Relaxed surfaces of AgLaOTe (P4/nmm)

Miller indices refer to the conventional cell with roughly a = 4.3 Å, c = 10.0 Å. A slab's termination, or an adsorbate's site, needn't be the most stable one. Unless it was free, the lattice is the bulk crystal's, which may come from another functional.

A (102) slab (8 Ag, 8 La, 8 O and 8 Te atoms), relaxed in r2SCAN+rVV10:
32
Lattice="4.2194 0 0 0 12.9885 0 0 0 26.8663" pbc="T T F"
Te 1.055 5.288 7.875
O 1.055 1.673 8.081
Ag 1.055 8.068 8.364
La 3.165 2.579 8.705
Te 3.165 9.808 8.9
La 1.055 12.507 8.891
Ag 3.165 6.483 9.312
O 3.165 0.368 9.574
Ag 1.055 5.367 10.823
O 1.055 12.019 11.181
Te 1.055 2.601 11.422
La 1.055 9.724 11.854
La 3.165 12.865 11.974
Te 3.165 6.98 12.138
Ag 3.165 4.175 12.604
O 3.165 10.592 12.67
O 1.055 9.184 14.196
Ag 1.055 2.612 14.263
Te 1.055 12.795 14.729
La 1.055 6.91 14.892
La 3.165 10.051 15.013
Te 3.165 4.185 15.445
O 3.165 7.756 15.685
Ag 3.165 1.42 16.043
O 1.055 6.419 17.292
Ag 1.055 0.304 17.554
La 3.165 7.268 17.975
Te 1.055 9.967 17.967
La 1.055 4.207 18.162
Ag 3.165 11.707 18.502
O 3.165 5.113 18.786
Te 3.165 1.499 18.991

A (001) slab (8 Ag, 8 La, 8 O and 8 Te atoms), relaxed in r2SCAN+rVV10 with the first 16 atoms held:
32
Lattice="5.9672 0 0 0 5.9672 0 0 0 35.3869" pbc="T T F"
Te 4.475 0 13.768
Te 1.492 2.984 13.768
Ag 0 1.492 15.731
Ag 2.984 1.492 15.731
Ag 0 4.475 15.731
Ag 2.984 4.475 15.731
Te 1.492 0 17.693
Te 4.475 2.984 17.693
La 4.475 0 19.507
La 1.492 2.984 19.507
O 0 1.492 20.668
O 2.984 1.492 20.668
O 0 4.475 20.668
O 2.984 4.475 20.668
La 1.492 0 21.828
La 4.475 2.984 21.828
Te 1.492 0 7.949
La 4.475 0 9.661
La 1.492 2.984 9.661
O 3.029 1.537 10.799
O 5.922 1.537 10.799
O 3.029 4.43 10.799
O 5.922 4.43 10.799
La 1.492 0 11.856
La 4.475 2.984 12.043
Te 4.475 0 23.661
Te 1.492 2.984 23.661
Ag 3.037 1.545 25.618
Ag 5.914 1.545 25.618
Ag 3.037 4.422 25.618
Ag 5.914 4.422 25.618
Te 4.475 2.984 27.541

A (101) slab (6 Ag, 6 La, 6 O and 6 Te atoms), relaxed in r2SCAN+rVV10 with the first 8 atoms held:
24
Lattice="4.2194 0 0 0 10.7373 0 0 0 26.2523" pbc="T T F"
La 1.055 1.4 11.7
O 3.165 2.467 12.156
Ag 1.055 7.836 12.156
Te 3.165 9.64 12.927
Te 1.055 5.202 13.325
O 1.055 1.638 14.096
Ag 3.165 7.006 14.096
La 3.165 2.705 14.552
La 1.055 3.118 8.102
O 3.165 3.944 8.413
Te 3.165 0.572 8.833
Ag 1.055 9.531 8.893
Te 1.055 6.805 9.269
O 1.055 3.347 10.308
Ag 3.165 8.33 10.341
La 3.165 4.475 10.732
La 1.055 10.367 15.521
O 3.165 0.758 15.944
Ag 1.055 6.512 15.911
Te 3.165 8.037 16.983
Te 1.055 3.533 17.419
Ag 3.165 5.311 17.359
O 1.055 0.161 17.839
La 3.165 0.986 18.15

A (103) slab (8 Ag, 8 La, 8 O and 8 Te atoms), relaxed in r2SCAN+rVV10 with the first 12 atoms held:
32
Lattice="4.2194 0 0 0 16.0536 0 0 0 26.2702" pbc="T T F"
Ag 3.165 1.914 11.963
O 1.055 9.94 11.963
Te 3.165 4.784 12.212
La 1.055 7.563 12.345
La 3.165 10.654 12.878
Te 1.055 13.433 13.01
Ag 1.055 0.25 13.26
O 3.165 8.277 13.26
O 1.055 6.613 14.558
Ag 3.165 14.64 14.558
Te 3.165 1.457 14.808
La 1.055 4.236 14.94
Te 1.055 4.234 7.705
Ag 1.055 6.772 8.644
Ag 3.165 4.953 9.312
Te 3.165 8.323 9.488
O 1.055 13.215 9.531
La 1.055 10.94 9.842
La 3.165 13.994 10.33
Te 1.055 0.644 10.438
Ag 1.055 3.435 10.473
O 3.165 11.649 10.724
La 3.165 7.368 15.373
Te 1.055 9.959 15.811
Ag 1.055 13.271 15.867
O 3.165 4.996 15.992
Ag 3.165 11.544 16.627
O 1.055 3.25 17.185
La 1.055 0.765 17.365
Te 3.165 14.137 17.577
La 3.165 3.75 17.991
O 3.165 1.542 18.229
